Relaxed structures: Pnma NiGe(001) on Pbcn Rh2O3(100)

3 cells of NiGe(001) on 2 of Rh2O3(100), with [100] along [001]; the film is strained by +1.2% and +0.8% in the plane and −1.4% along its normal. The learned potential PET-MAD placed the film on the substrate, for up to three pairs of terminations. DFT then relaxed up to 6 Å on each side of the interface, with the rest of the substrate held and the rest of the film rigid, and the same atoms of each slab alone.

The interface (24 Ge, 24 Ni, 84 O and 56 Rh atoms), relaxed in r2SCAN+rVV10:
188
Lattice="0 5.3801 0 -10.3537 0 0 0 0 50.4" pbc="T T F"
O -9.812 2.039 7.399
O -4.635 2.039 7.399
O -5.721 4.729 7.394
O -0.544 4.729 7.394
Rh -9.137 0.198 7.731
Rh -3.96 0.198 7.731
Rh -6.397 2.888 7.73
Rh -1.221 2.888 7.73
O -7.499 1.347 8.397
O -2.322 1.347 8.397
O -8.037 4.039 8.399
O -2.861 4.039 8.399
Rh -9.044 2.517 9.219
Rh -3.867 2.517 9.219
Rh -6.491 5.207 9.216
Rh -1.314 5.207 9.216
O -9.802 0.578 9.574
O -4.625 0.578 9.574
O -5.737 3.267 9.574
O -0.56 3.267 9.574
O -7.223 0.615 10.999
O -2.046 0.615 10.999
O -8.312 3.305 10.999
O -3.135 3.305 10.999
Rh -6.481 2.517 11.329
Rh -1.304 2.517 11.329
Rh -9.052 5.207 11.328
Rh -3.875 5.207 11.328
O -10.094 1.342 12.098
O -4.917 1.342 12.098
O -5.437 4.032 12.1
O -0.26 4.032 12.1
Rh -6.472 0.164 12.873
Rh -1.295 0.164 12.873
Rh -9.058 2.854 12.873
Rh -3.881 2.854 12.873
O -7.216 2.079 13.196
O -2.039 2.079 13.196
O -8.314 4.769 13.196
O -3.137 4.769 13.196
O -9.805 2.079 14.624
O -4.628 2.079 14.624
O -5.726 4.769 14.624
O -0.549 4.769 14.624
Rh -9.061 0.164 14.948
Rh -3.884 0.164 14.948
Rh -6.47 2.854 14.948
Rh -1.293 2.854 14.948
O -7.503 1.345 15.721
O -2.327 1.345 15.721
O -8.027 4.035 15.721
O -2.85 4.035 15.721
Rh -9.061 2.526 16.494
Rh -3.884 2.526 16.494
Rh -6.47 5.216 16.494
Rh -1.293 5.216 16.494
O -9.805 0.611 16.818
O -4.628 0.611 16.818
O -5.726 3.301 16.818
O -0.549 3.301 16.818
O -7.216 0.611 18.246
O -2.039 0.611 18.246
O -8.314 3.301 18.246
O -3.137 3.301 18.246
Rh -6.472 2.526 18.569
Rh -1.295 2.526 18.569
Rh -9.058 5.216 18.569
Rh -3.881 5.216 18.569
O -10.092 1.345 19.343
O -4.915 1.345 19.343
O -5.439 4.035 19.343
O -0.262 4.035 19.343
Rh -6.472 0.164 20.116
Rh -1.295 0.164 20.116
Rh -9.058 2.854 20.116
Rh -3.881 2.854 20.116
O -7.216 2.079 20.439
O -2.039 2.079 20.439
O -8.314 4.769 20.439
O -3.137 4.769 20.439
O -9.805 2.079 21.868
O -4.628 2.079 21.868
O -5.726 4.769 21.868
O -0.549 4.769 21.868
Rh -9.061 0.164 22.191
Rh -3.884 0.164 22.191
Rh -6.47 2.854 22.191
Rh -1.293 2.854 22.191
O -7.503 1.345 22.965
O -2.327 1.345 22.965
O -8.027 4.035 22.965
O -2.85 4.035 22.965
Rh -9.061 2.526 23.738
Rh -3.884 2.526 23.738
Rh -6.47 5.216 23.738
Rh -1.293 5.216 23.738
O -9.805 0.611 24.061
O -4.628 0.611 24.061
O -5.726 3.301 24.061
O -0.549 3.301 24.061
O -7.216 0.611 25.49
O -2.039 0.611 25.49
O -8.314 3.301 25.49
O -3.137 3.301 25.49
Rh -6.472 2.526 25.813
Rh -1.295 2.526 25.813
Rh -9.058 5.216 25.813
Rh -3.881 5.216 25.813
O -10.097 1.343 26.577
O -4.918 1.347 26.573
O -5.443 4.038 26.582
O -0.267 4.04 26.571
Rh -9.07 2.857 27.347
Rh -6.478 0.165 27.362
Rh -1.299 0.16 27.358
Rh -3.899 2.856 27.353
O -7.224 2.08 27.687
O -2.049 2.085 27.71
O -8.316 4.763 27.681
O -3.149 4.77 27.719
O -4.67 2.097 29.043
O -9.836 2.117 29.059
O -5.765 4.784 29.111
O -0.551 4.761 29.054
Rh -9.083 0.16 29.41
Rh -3.918 0.173 29.449
Rh -6.493 2.849 29.467
Rh -1.322 2.877 29.494
O -7.545 1.328 30.239
O -2.383 1.355 30.268
O -8.073 4.034 30.266
O -2.893 4.045 30.336
Rh -9.088 2.51 30.993
Rh -1.338 5.198 31.048
Rh -3.95 2.507 31.052
Rh -6.576 5.136 31.058
O -9.841 0.619 31.228
O -4.766 0.642 31.31
O -5.838 3.284 31.382
O -0.529 3.364 31.418
Ge -8.874 0.95 32.869
Ge -1.925 0.929 33.015
Ge -5.091 1.077 33.068
Ni -7.001 2.755 33.146
Ni -0.216 2.729 33.338
Ni -3.455 2.644 33.553
Ni -7.01 0.023 33.819
Ni -0.117 0.023 34.268
Ni -3.561 5.329 34.386
Ge -8.721 3.797 34.473
Ge -5.327 3.778 34.524
Ge -1.806 3.795 34.676
Ge -7.044 1.731 35.489
Ge -0.099 1.799 35.65
Ge -3.562 1.759 35.785
Ni -8.691 0.083 36.229
Ni -5.364 0.082 36.255
Ni -1.817 0.106 36.325
Ni -8.691 2.789 36.851
Ni -5.381 2.784 36.864
Ni -1.807 2.828 36.958
Ge -7.033 4.442 37.538
Ge -3.607 4.429 37.484
Ge -0.06 4.437 37.507
Ge -8.742 1.118 38.514
Ge -5.291 1.118 38.514
Ge -1.84 1.118 38.514
Ni -7.015 2.744 39.117
Ni -3.563 2.744 39.117
Ni -0.112 2.744 39.117
Ni -7.016 0.082 39.779
Ni -3.565 0.082 39.779
Ni -0.114 0.082 39.779
Ge -8.74 3.85 40.304
Ge -5.288 3.85 40.304
Ge -1.837 3.85 40.304
Ge -7.014 1.743 41.443
Ge -3.563 1.743 41.443
Ge -0.112 1.743 41.443
Ni -8.74 0.149 41.926
Ni -5.289 0.149 41.926
Ni -1.838 0.149 41.926
Ni -8.74 2.922 42.507
Ni -5.289 2.922 42.507
Ni -1.838 2.922 42.507
Ge -7.013 4.423 43.024
Ge -3.562 4.423 43.024
Ge -0.11 4.423 43.024

The strained slab of Pnma NiGe(001) alone (24 Ge and 24 Ni atoms), relaxed in r2SCAN+rVV10:
48
Lattice="0 5.3801 0 -10.3537 0 0 0 0 23.04" pbc="T T F"
Ge -8.832 1.077 6.401
Ge -5.381 1.069 6.407
Ge -1.928 1.078 6.402
Ni -7.104 2.606 7.045
Ni -3.658 2.606 7.045
Ni -0.202 2.607 7.043
Ni -7.111 0.047 7.611
Ni -3.65 0.047 7.61
Ni -0.203 0.046 7.609
Ge -8.831 3.809 8.062
Ge -5.38 3.814 8.06
Ge -1.929 3.809 8.061
Ge -7.106 1.707 9.215
Ge -3.654 1.707 9.215
Ge -0.203 1.707 9.214
Ni -8.832 0.077 9.764
Ni -5.38 0.078 9.764
Ni -1.928 0.077 9.764
Ni -8.832 2.797 10.43
Ni -5.38 2.797 10.43
Ni -1.929 2.797 10.43
Ge -7.106 4.421 11.016
Ge -3.654 4.421 11.016
Ge -0.203 4.421 11.016
Ge -8.833 1.107 12.026
Ge -5.381 1.107 12.026
Ge -1.93 1.107 12.026
Ni -7.105 2.733 12.629
Ni -3.654 2.733 12.629
Ni -0.203 2.733 12.629
Ni -7.106 0.071 13.291
Ni -3.655 0.071 13.291
Ni -0.204 0.071 13.291
Ge -8.83 3.839 13.815
Ge -5.379 3.839 13.815
Ge -1.927 3.839 13.815
Ge -7.105 1.732 14.955
Ge -3.654 1.732 14.955
Ge -0.202 1.732 14.955
Ni -8.831 0.138 15.438
Ni -5.38 0.138 15.438
Ni -1.928 0.138 15.438
Ni -8.831 2.912 16.019
Ni -5.38 2.912 16.019
Ni -1.928 2.912 16.019
Ge -7.103 4.412 16.535
Ge -3.652 4.412 16.535
Ge -0.201 4.412 16.535
